Relaxed structures: R-3m Bi2Se3(0001) on P-3m1 SnSe2(0001)

7 cells of Bi2Se3(0001) on 9 of SnSe2(0001), with [1-540] along [11-20]; the film is strained by +4.8% and +4.8% in the plane and −5.4% along its normal. The learned potential PET-MAD placed the film on the substrate, for up to three pairs of terminations. DFT then relaxed up to 6 Å on each side of the interface, with the rest of the substrate held and the rest of the film rigid, and the same atoms of each slab alone.

The strained slab of R-3m Bi2Se3(0001) alone (42 Bi and 63 Se atoms), relaxed in r2SCAN+rVV10:
105
Lattice="11.5035 0 0 -5.7518 9.9623 0 0 0 38.4" pbc="T T F"
Se 9.097 0.666 6.696
Se 1.702 2.089 6.696
Se 5.81 3.512 6.696
Se -1.585 4.936 6.696
Se 2.524 6.359 6.696
Se 6.632 7.782 6.696
Se -0.763 9.205 6.696
Bi 6.631 1.142 8.136
Bi -0.764 2.565 8.136
Bi 3.344 3.988 8.136
Bi 7.453 5.411 8.136
Bi 0.058 6.835 8.136
Bi 4.166 8.258 8.136
Bi -3.229 9.681 8.136
Se 0.059 0.19 9.99
Se 4.167 1.613 9.99
Se 8.276 3.036 9.99
Se 0.881 4.459 9.99
Se 4.989 5.882 9.99
Se -2.406 7.306 9.99
Se 1.702 8.729 9.99
Bi 9.095 0.663 11.838
Bi 1.7 2.087 11.838
Bi 5.808 3.51 11.838
Bi -1.587 4.933 11.838
Bi 2.522 6.356 11.838
Bi 6.63 7.779 11.838
Bi -0.765 9.203 11.838
Se 6.63 1.137 13.292
Se -0.765 2.56 13.292
Se 3.344 3.983 13.292
Se 7.452 5.406 13.292
Se 0.057 6.829 13.292
Se 4.165 8.252 13.292
Se -3.23 9.676 13.292
Se 0.058 0.188 15.899
Se 4.167 1.611 15.899
Se 8.275 3.034 15.899
Se 0.88 4.457 15.899
Se 4.988 5.881 15.899
Se -2.407 7.304 15.899
Se 1.701 8.727 15.899
Bi 9.097 0.665 17.352
Bi 1.702 2.088 17.352
Bi 5.81 3.512 17.352
Bi -1.585 4.935 17.352
Bi 2.523 6.358 17.352
Bi 6.632 7.781 17.352
Bi -0.763 9.204 17.352
Se 6.631 1.136 19.2
Se -0.764 2.559 19.2
Se 3.344 3.982 19.2
Se 7.453 5.405 19.2
Se 0.057 6.829 19.2
Se 4.166 8.252 19.2
Se -3.229 9.675 19.2
Bi 0.057 0.189 21.049
Bi 4.165 1.612 21.049
Bi 8.273 3.035 21.049
Bi 0.878 4.458 21.049
Bi 4.987 5.882 21.049
Bi -2.408 7.305 21.049
Bi 1.7 8.728 21.049
Se 9.096 0.662 22.502
Se 1.7 2.085 22.502
Se 5.809 3.509 22.502
Se -1.586 4.932 22.502
Se 2.522 6.355 22.502
Se 6.631 7.778 22.502
Se -0.765 9.201 22.502
Se 6.632 1.137 25.109
Se -0.764 2.56 25.109
Se 3.345 3.983 25.109
Se 7.453 5.406 25.109
Se 0.058 6.829 25.109
Se 4.167 8.253 25.109
Se -3.229 9.676 25.109
Bi 0.058 0.191 26.562
Bi 4.167 1.614 26.562
Bi 8.275 3.037 26.562
Bi 0.88 4.46 26.562
Bi 4.989 5.884 26.562
Bi -2.407 7.307 26.562
Bi 1.702 8.73 26.562
Se 9.095 0.668 28.386
Se 1.7 2.091 28.386
Se 5.809 3.514 28.386
Se -1.586 4.937 28.386
Se 2.522 6.36 28.386
Se 6.63 7.784 28.386
Se -0.765 9.207 28.386
Bi 6.627 1.145 30.248
Bi -0.768 2.568 30.248
Bi 3.34 3.991 30.248
Bi 7.448 5.414 30.248
Bi 0.053 6.837 30.248
Bi 4.162 8.261 30.248
Bi -3.233 9.684 30.248
Se 0.054 0.198 31.672
Se 4.162 1.621 31.672
Se 8.27 3.044 31.672
Se 0.875 4.467 31.672
Se 4.984 5.89 31.672
Se -2.411 7.314 31.672
Se 1.697 8.737 31.672
